Relaxed structures from a DFT study of star-C4 adsorbed on Rh(211)

They can include metastable forms and reference structures, such as a clean host or a free molecule. Learned potentials proposed many of the starting structures, and made any amorphous part.

A slab (C4Rh72), relaxed in rev-vdW-DF2 with the first 36 atoms held:
76
Lattice="10.4379 0 0 -2.0876 10.227 0 0 0 22.5" pbc="T T F"
Rh 9.394 0.852 6
Rh 7.307 2.557 6
Rh 5.219 4.261 6
Rh 3.131 5.966 6
Rh 1.044 7.67 6
Rh -1.044 9.375 6
Rh 3.479 0 6.778
Rh 1.392 1.704 6.778
Rh -0.696 3.409 6.778
Rh 7.654 5.114 6.778
Rh 5.567 6.818 6.778
Rh 3.479 8.523 6.778
Rh 5.915 0.852 7.556
Rh 3.827 2.557 7.556
Rh 1.74 4.261 7.556
Rh -0.348 5.966 7.556
Rh 8.002 7.67 7.556
Rh 5.915 9.375 7.556
Rh 0 0 8.334
Rh 8.35 1.704 8.334
Rh 6.263 3.409 8.334
Rh 4.175 5.114 8.334
Rh 2.088 6.818 8.334
Rh 0 8.523 8.334
Rh 2.436 0.852 9.112
Rh 0.348 2.557 9.112
Rh 8.698 4.261 9.112
Rh 6.611 5.966 9.112
Rh 4.523 7.67 9.112
Rh 2.436 9.375 9.112
Rh 6.959 0 9.89
Rh 4.871 1.704 9.89
Rh 2.783 3.409 9.89
Rh 0.696 5.114 9.89
Rh -1.392 6.818 9.89
Rh 6.959 8.523 9.89
Rh 9.382 0.835 10.641
Rh 7.3 2.544 10.644
Rh 5.208 4.26 10.648
Rh 1.039 7.655 10.647
Rh -1.049 9.365 10.632
Rh 3.109 5.954 10.669
Rh 1.385 1.679 11.411
Rh 9.723 3.376 11.397
Rh 7.634 5.089 11.402
Rh 5.538 6.799 11.4
Rh 3.448 8.493 11.438
Rh 1.393 10.22 11.39
Rh 5.924 0.863 12.178
Rh 3.836 2.566 12.172
Rh 1.732 4.255 12.184
Rh -0.362 5.927 12.16
Rh 7.975 7.674 12.162
Rh 5.928 9.356 12.216
Rh 10.434 0.013 12.953
Rh 8.351 1.67 13.021
Rh 6.25 3.413 13.03
Rh -0.022 8.542 12.984
Rh 4.147 5.137 13.056
Rh 2.072 6.855 13.201
Rh 0.331 2.539 13.705
Rh 8.683 4.122 13.682
Rh 6.533 5.927 13.667
Rh 4.561 7.674 13.726
Rh 2.419 0.955 13.8
Rh 2.554 9.42 13.816
Rh 4.904 1.765 14.438
Rh 2.746 3.426 14.431
Rh 8.865 6.579 14.431
Rh 4.926 10.211 14.449
Rh 0.635 5.086 14.494
Rh 7.167 8.601 14.574
C 0.625 7.084 14.668
C 0.825 9.545 14.712
C 0.054 8.385 15.125
C -1.418 8.328 15.197

A slab (C4Rh72), relaxed in rev-vdW-DF2 with the first 36 atoms held:
76
Lattice="10.4379 0 0 -2.0876 10.227 0 0 0 22.5" pbc="T T F"
Rh 9.394 0.852 6
Rh 7.307 2.557 6
Rh 5.219 4.261 6
Rh 3.131 5.966 6
Rh 1.044 7.67 6
Rh -1.044 9.375 6
Rh 3.479 0 6.778
Rh 1.392 1.704 6.778
Rh -0.696 3.409 6.778
Rh 7.654 5.114 6.778
Rh 5.567 6.818 6.778
Rh 3.479 8.523 6.778
Rh 5.915 0.852 7.556
Rh 3.827 2.557 7.556
Rh 1.74 4.261 7.556
Rh -0.348 5.966 7.556
Rh 8.002 7.67 7.556
Rh 5.915 9.375 7.556
Rh 0 0 8.334
Rh 8.35 1.704 8.334
Rh 6.263 3.409 8.334
Rh 4.175 5.114 8.334
Rh 2.088 6.818 8.334
Rh 0 8.523 8.334
Rh 2.436 0.852 9.112
Rh 0.348 2.557 9.112
Rh 8.698 4.261 9.112
Rh 6.611 5.966 9.112
Rh 4.523 7.67 9.112
Rh 2.436 9.375 9.112
Rh 6.959 0 9.89
Rh 4.871 1.704 9.89
Rh 2.783 3.409 9.89
Rh 0.696 5.114 9.89
Rh -1.392 6.818 9.89
Rh 6.959 8.523 9.89
Rh 9.386 0.845 10.649
Rh 5.212 4.253 10.644
Rh 1.038 7.661 10.649
Rh -1.034 9.386 10.633
Rh 7.294 2.542 10.663
Rh 3.12 5.951 10.663
Rh 1.372 1.691 11.405
Rh 9.702 3.388 11.431
Rh 7.648 5.1 11.375
Rh 5.555 6.809 11.375
Rh 3.466 8.479 11.431
Rh 1.383 10.205 11.405
Rh 8.035 7.71 12.141
Rh 5.9 0.828 12.201
Rh 3.825 2.554 12.179
Rh 1.719 4.242 12.201
Rh -0.369 5.944 12.189
Rh 5.898 9.35 12.189
Rh 0.013 0.006 13.038
Rh 8.34 1.645 13.024
Rh 6.258 3.365 13.02
Rh 4.133 5.1 13.02
Rh 2.032 6.796 13.024
Rh 0.004 8.537 13.038
Rh 2.409 0.82 13.695
Rh 0.285 2.529 13.702
Rh 6.705 6.081 13.67
Rh 2.421 9.308 13.702
Rh 8.665 4.228 13.896
Rh 4.497 7.631 13.896
Rh 0.65 5.057 14.436
Rh -1.35 6.861 14.428
Rh 6.992 8.572 14.428
Rh 4.825 10.17 14.436
Rh 4.838 1.65 14.504
Rh 2.737 3.366 14.504
C 6.815 4.352 14.696
C 4.989 5.844 14.696
C 4.519 3.404 15.249
C 5.426 4.515 15.184

A slab (C4Rh72), relaxed in rev-vdW-DF2 with the first 36 atoms held:
76
Lattice="10.4379 0 0 -2.0876 10.227 0 0 0 22.5" pbc="T T F"
Rh 9.394 0.852 6
Rh 7.307 2.557 6
Rh 5.219 4.261 6
Rh 3.131 5.966 6
Rh 1.044 7.67 6
Rh -1.044 9.375 6
Rh 3.479 0 6.778
Rh 1.392 1.704 6.778
Rh -0.696 3.409 6.778
Rh 7.654 5.114 6.778
Rh 5.567 6.818 6.778
Rh 3.479 8.523 6.778
Rh 5.915 0.852 7.556
Rh 3.827 2.557 7.556
Rh 1.74 4.261 7.556
Rh -0.348 5.966 7.556
Rh 8.002 7.67 7.556
Rh 5.915 9.375 7.556
Rh 0 0 8.334
Rh 8.35 1.704 8.334
Rh 6.263 3.409 8.334
Rh 4.175 5.114 8.334
Rh 2.088 6.818 8.334
Rh 0 8.523 8.334
Rh 2.436 0.852 9.112
Rh 0.348 2.557 9.112
Rh 8.698 4.261 9.112
Rh 6.611 5.966 9.112
Rh 4.523 7.67 9.112
Rh 2.436 9.375 9.112
Rh 6.959 0 9.89
Rh 4.871 1.704 9.89
Rh 2.783 3.409 9.89
Rh 0.696 5.114 9.89
Rh -1.392 6.818 9.89
Rh 6.959 8.523 9.89
Rh 7.304 2.542 10.635
Rh 5.206 4.256 10.635
Rh 1.044 7.658 10.646
Rh -1.056 9.372 10.646
Rh 9.37 0.843 10.671
Rh 3.127 5.94 10.671
Rh 1.362 1.681 11.399
Rh 9.71 3.382 11.429
Rh 7.655 5.114 11.379
Rh 5.547 6.781 11.429
Rh 3.462 8.489 11.399
Rh 1.369 10.2 11.4
Rh 5.905 0.814 12.146
Rh 3.791 2.54 12.146
Rh 1.739 4.252 12.191
Rh -0.335 5.981 12.171
Rh 8.015 7.686 12.171
Rh 5.906 9.372 12.192
Rh 6.268 3.415 12.931
Rh 10.407 0.019 13.043
Rh 2.112 6.792 13.043
Rh -0.001 8.521 13.031
Rh 8.312 1.744 13.191
Rh 4.222 5.084 13.191
Rh 2.351 0.805 13.673
Rh 0.359 2.541 13.718
Rh 4.506 7.678 13.718
Rh 2.406 9.282 13.673
Rh 8.835 4.306 13.8
Rh 6.628 6.109 13.8
Rh 4.733 1.535 14.443
Rh 0.748 5.088 14.44
Rh -1.337 6.885 14.436
Rh 6.924 8.569 14.44
Rh 6.885 0.001 14.499
Rh 2.8 3.337 14.499
C 6.756 2.033 14.679
C 4.814 3.618 14.68
C 7.157 4.504 14.73
C 6.258 3.404 15.034

A slab (C4Rh72), relaxed in rev-vdW-DF2 with the first 36 atoms held:
76
Lattice="10.4379 0 0 -2.0876 10.227 0 0 0 22.5" pbc="T T F"
Rh 9.394 0.852 6
Rh 7.307 2.557 6
Rh 5.219 4.261 6
Rh 3.131 5.966 6
Rh 1.044 7.67 6
Rh -1.044 9.375 6
Rh 3.479 0 6.778
Rh 1.392 1.704 6.778
Rh -0.696 3.409 6.778
Rh 7.654 5.114 6.778
Rh 5.567 6.818 6.778
Rh 3.479 8.523 6.778
Rh 5.915 0.852 7.556
Rh 3.827 2.557 7.556
Rh 1.74 4.261 7.556
Rh -0.348 5.966 7.556
Rh 8.002 7.67 7.556
Rh 5.915 9.375 7.556
Rh 0 0 8.334
Rh 8.35 1.704 8.334
Rh 6.263 3.409 8.334
Rh 4.175 5.114 8.334
Rh 2.088 6.818 8.334
Rh 0 8.523 8.334
Rh 2.436 0.852 9.112
Rh 0.348 2.557 9.112
Rh 8.698 4.261 9.112
Rh 6.611 5.966 9.112
Rh 4.523 7.67 9.112
Rh 2.436 9.375 9.112
Rh 6.959 0 9.89
Rh 4.871 1.704 9.89
Rh 2.783 3.409 9.89
Rh 0.696 5.114 9.89
Rh -1.392 6.818 9.89
Rh 6.959 8.523 9.89
Rh 9.388 0.84 10.644
Rh 7.296 2.555 10.648
Rh 3.127 5.951 10.647
Rh 1.039 7.66 10.633
Rh -1.055 9.358 10.641
Rh 5.197 4.25 10.668
Rh 1.374 1.672 11.398
Rh 9.723 3.385 11.403
Rh 7.626 5.096 11.4
Rh 5.536 6.789 11.438
Rh 3.481 8.516 11.39
Rh 1.386 10.202 11.411
Rh 5.924 0.863 12.172
Rh 3.821 2.551 12.184
Rh 1.726 4.223 12.16
Rh -0.375 5.97 12.162
Rh 8.017 7.653 12.216
Rh 5.925 9.386 12.179
Rh 8.339 1.71 13.03
Rh 2.067 6.838 12.985
Rh -0.003 8.537 12.954
Rh 8.352 10.193 13.02
Rh 6.236 3.434 13.056
Rh 4.161 5.152 13.201
Rh 2.421 0.835 13.706
Rh 0.334 2.417 13.682
Rh 8.621 4.224 13.667
Rh 6.649 5.972 13.727
Rh 4.643 7.718 13.816
Rh 2.422 9.479 13.801
Rh 6.993 0.062 14.438
Rh 4.835 1.723 14.431
Rh 0.516 4.874 14.431
Rh 7.016 8.507 14.449
Rh 2.724 3.384 14.494
Rh -1.182 6.897 14.574
C 2.715 5.38 14.667
C 2.914 7.842 14.712
C 2.144 6.681 15.124
C 0.672 6.624 15.195
